Relaxed structures: MnHg3Se4

Biaxial strain was applied to MnHg3Se4 in the (111) plane. Positive strain is tensile. The atoms and the rest of the lattice relaxed, so that the only stress is the imposed one.

MnHg3Se4 (P-43m), spin-polarized, relaxed in LDA (GPAW):
{"group": "P-43m", "cell": {"a": 5.967}, "sites": [["Hg", "3c", 0, 0.5, 0.5], ["Mn", "1a", 0, 0, 0], ["Se", "4e", 0.2368, 0.2368, 0.2368]]}

MnHg3Se4 (P-43m), spin-polarized, relaxed in N12 (VASP):
{"group": "P-43m", "cell": {"a": 6.062}, "sites": [["Hg", "3c", 0, 0.5, 0.5], ["Mn", "1a", 0, 0, 0], ["Se", "4e", 0.2358, 0.2358, 0.2358]]}

MnHg3Se4 (P-43m), spin-polarized, relaxed in r2SCAN+rVV10 (VASP):
{"group": "P-43m", "cell": {"a": 6.078}, "sites": [["Hg", "3c", 0, 0.5, 0.5], ["Mn", "1a", 0, 0, 0], ["Se", "4e", 0.2402, 0.2402, 0.2402]]}

MnHg3Se4 (P-43m), -0.5% biaxial strain in the (111) plane, spin-polarized, relaxed in PBEsol (VASP):
{"group": "R3m", "cell": {"a": 8.504, "c": 10.519}, "sites": [["Hg", "9b", 0.0002, 0.5001, 0.0009], ["Mn", "3a", 0, 0, 0.0006], ["Se", "3a", 0, 0, 0.2372], ["Se", "9b", 0.1746, 0.3493, 0.5865]]}

MnHg3Se4 (P-43m), -0.5% biaxial strain in the (111) plane, spin-polarized, relaxed in r2SCAN+rVV10 (VASP):
{"group": "R3m", "cell": {"a": 8.553, "c": 10.58}, "sites": [["Hg", "9b", 0.0006, 0.5003, 0.0011], ["Mn", "3a", 0, 0, 0], ["Se", "3a", 0, 0, 0.2389], ["Se", "9b", 0.1731, 0.3461, 0.5859]]}

MnHg3Se4 (P-43m), +0.5% biaxial strain in the (111) plane, spin-polarized, relaxed in PBEsol (VASP):
{"group": "R3m", "cell": {"a": 8.589, "c": 10.416}, "sites": [["Hg", "9b", 0.0001, 0.5, 0.0008], ["Mn", "3a", 0, 0, 0.0007], ["Se", "3a", 0, 0, 0.7612], ["Se", "9b", 0.0158, 0.5079, 0.7452]]}

MnHg3Se4 (P-43m), +0.5% biaxial strain in the (111) plane, spin-polarized, relaxed in r2SCAN+rVV10 (VASP):
{"group": "R3m", "cell": {"a": 8.639, "c": 10.472}, "sites": [["Hg", "9b", 0.0005, 0.5003, 0.0011], ["Mn", "3a", 0, 0, 0.0001], ["Se", "3a", 0, 0, 0.7585], ["Se", "9b", 0.0132, 0.5066, 0.746]]}

MnHg3Se4 (P-43m), +1% biaxial strain in the (111) plane, spin-polarized, relaxed in PBEsol (VASP):
{"group": "R3m", "cell": {"a": 8.632, "c": 10.365}, "sites": [["Hg", "9b", 0.0001, 0.5001, 0.0016], ["Mn", "3a", 0, 0, 0.0014], ["Se", "3a", 0, 0, 0.7605], ["Se", "9b", 0.0156, 0.5078, 0.7444]]}

MnHg3Se4 (P-43m), +1% biaxial strain in the (111) plane, spin-polarized, relaxed in LDA (GPAW):
{"group": "R3m", "cell": {"a": 8.523, "c": 10.228}, "sites": [["Hg", "9b", 0.0003, 0.5001, 0.0018], ["Mn", "3a", 0, 0, 0.0014], ["Se", "3a", 0, 0, 0.7615], ["Se", "9b", 0.0174, 0.5087, 0.7439]]}

MnHg3Se4 (P-43m), +1% biaxial strain in the (111) plane, spin-polarized, relaxed in N12 (VASP):
{"group": "R3m", "cell": {"a": 8.659, "c": 10.408}, "sites": [["Hg", "9b", 0.0003, 0.5002, 0.0015], ["Mn", "3a", 0, 0, 0.001], ["Se", "3a", 0, 0, 0.7628], ["Se", "9b", 0.0189, 0.5095, 0.744]]}

MnHg3Se4 (P-43m), +1% biaxial strain in the (111) plane, spin-polarized, relaxed in r2SCAN+rVV10 (VASP):
{"group": "R3m", "cell": {"a": 8.682, "c": 10.418}, "sites": [["Hg", "9b", 0.0011, 0.5006, 0.0023], ["Mn", "3a", 0, 0, 0.0001], ["Se", "3a", 0, 0, 0.7571], ["Se", "9b", 0.0134, 0.5067, 0.7453]]}

MnHg3Se4 (P-43m), +1% biaxial strain in the (111) plane, other dimensions held, spin-polarized, relaxed in PBEsol (VASP):
{"group": "R3m", "cell": {"a": 8.632, "c": 10.467}, "sites": [["Hg", "9b", 0.0001, 0.5001, 0.0008], ["Mn", "3a", 0, 0, 0.0006], ["Se", "3a", 0, 0, 0.761], ["Se", "9b", 0.0156, 0.5078, 0.7453]]}

MnHg3Se4 (P-43m), +1% biaxial strain in the (111) plane, other dimensions held, spin-polarized, relaxed in r2SCAN+rVV10 (VASP):
{"group": "R3m", "cell": {"a": 8.682, "c": 10.528}, "sites": [["Hg", "9b", 0.0005, 0.5003, 0.0011], ["Mn", "3a", 0, 0, 0.0001], ["Se", "3a", 0, 0, 0.7584], ["Se", "9b", 0.013, 0.5065, 0.7461]]}
